Relaxed structures: Sr2CN2O

In Sr2CN2O, every Sr atom was replaced by Ca or Ba. Each began in the structure of Sr2CN2O, and the atoms and the lattice relaxed within its symmetry.

Sr2CN2O (R-3m), relaxed in PBEsol (Quantum ESPRESSO):
{"group": "R-3m", "cell": {"a": 3.776, "c": 24.108}, "sites": [["C", "3a", 0, 0, 0], ["N", "6c", 0, 0, 0.0512], ["O", "3b", 0, 0, 0.5], ["Sr", "6c", 0, 0, 0.2267]]}

Sr2CN2O (R-3m), relaxed in r2SCAN (VASP):
{"group": "R-3m", "cell": {"a": 3.81, "c": 24.267}, "sites": [["C", "3a", 0, 0, 0], ["N", "6c", 0, 0, 0.0507], ["O", "3b", 0, 0, 0.5], ["Sr", "6c", 0, 0, 0.2269]]}

Sr2CN2O (R-3m), relaxed in MS1 (VASP):
{"group": "R-3m", "cell": {"a": 3.836, "c": 24.341}, "sites": [["C", "3a", 0, 0, 0], ["N", "6c", 0, 0, 0.0505], ["O", "3b", 0, 0, 0.5], ["Sr", "6c", 0, 0, 0.2271]]}

Ca2CN2O (R-3m), relaxed in PBEsol (Quantum ESPRESSO):
{"group": "R-3m", "cell": {"a": 3.511, "c": 23.166}, "sites": [["C", "3a", 0, 0, 0], ["Ca", "6c", 0, 0, 0.225], ["N", "6c", 0, 0, 0.0532], ["O", "3b", 0, 0, 0.5]]}

Ca2CN2O (R-3m), relaxed in r2SCAN (VASP):
{"group": "R-3m", "cell": {"a": 3.543, "c": 23.291}, "sites": [["C", "3a", 0, 0, 0], ["Ca", "6c", 0, 0, 0.2252], ["N", "6c", 0, 0, 0.0527], ["O", "3b", 0, 0, 0.5]]}

Ca2CN2O (R-3m), relaxed in MS1 (VASP):
{"group": "R-3m", "cell": {"a": 3.575, "c": 23.372}, "sites": [["C", "3a", 0, 0, 0], ["Ca", "6c", 0, 0, 0.2254], ["N", "6c", 0, 0, 0.0525], ["O", "3b", 0, 0, 0.5]]}

Ba2CN2O (R-3m), relaxed in PBEsol (Quantum ESPRESSO):
{"group": "R-3m", "cell": {"a": 4.078, "c": 25.059}, "sites": [["Ba", "6c", 0, 0, 0.2281], ["C", "3a", 0, 0, 0], ["N", "6c", 0, 0, 0.0494], ["O", "3b", 0, 0, 0.5]]}

Ba2CN2O (R-3m), relaxed in r2SCAN (VASP):
{"group": "R-3m", "cell": {"a": 4.105, "c": 25.168}, "sites": [["Ba", "6c", 0, 0, 0.2282], ["C", "3a", 0, 0, 0], ["N", "6c", 0, 0, 0.049], ["O", "3b", 0, 0, 0.5]]}

Ba2CN2O (R-3m), relaxed in MS1 (VASP):
{"group": "R-3m", "cell": {"a": 4.119, "c": 25.23}, "sites": [["Ba", "6c", 0, 0, 0.2284], ["C", "3a", 0, 0, 0], ["N", "6c", 0, 0, 0.0488], ["O", "3b", 0, 0, 0.5]]}

Ba2CN2O (R-3m), held on the lattice of Sr2CN2O, relaxed in HSE06 (VASP):
{"group": "R-3m", "cell": {"a": 3.815, "c": 24.213}, "sites": [["Ba", "6c", 0, 0, 0.2269], ["C", "3a", 0, 0, 0], ["N", "6c", 0, 0, 0.0501], ["O", "3b", 0, 0, 0.5]]}

Ba2CN2O (R-3m), held on the lattice of Sr2CN2O, relaxed in PBEsol (Quantum ESPRESSO):
{"group": "R-3m", "cell": {"a": 3.776, "c": 24.108}, "sites": [["Ba", "6c", 0, 0, 0.2269], ["C", "3a", 0, 0, 0], ["N", "6c", 0, 0, 0.0506], ["O", "3b", 0, 0, 0.5]]}

Ba2CN2O (R-3m), held on the lattice of Sr2CN2O, relaxed in r2SCAN (VASP):
{"group": "R-3m", "cell": {"a": 3.81, "c": 24.267}, "sites": [["Ba", "6c", 0, 0, 0.2269], ["C", "3a", 0, 0, 0], ["N", "6c", 0, 0, 0.0501], ["O", "3b", 0, 0, 0.5]]}

Ba2CN2O (R-3m), held on the lattice of Sr2CN2O, relaxed in MS1 (VASP):
{"group": "R-3m", "cell": {"a": 3.836, "c": 24.341}, "sites": [["Ba", "6c", 0, 0, 0.227], ["C", "3a", 0, 0, 0], ["N", "6c", 0, 0, 0.05], ["O", "3b", 0, 0, 0.5]]}
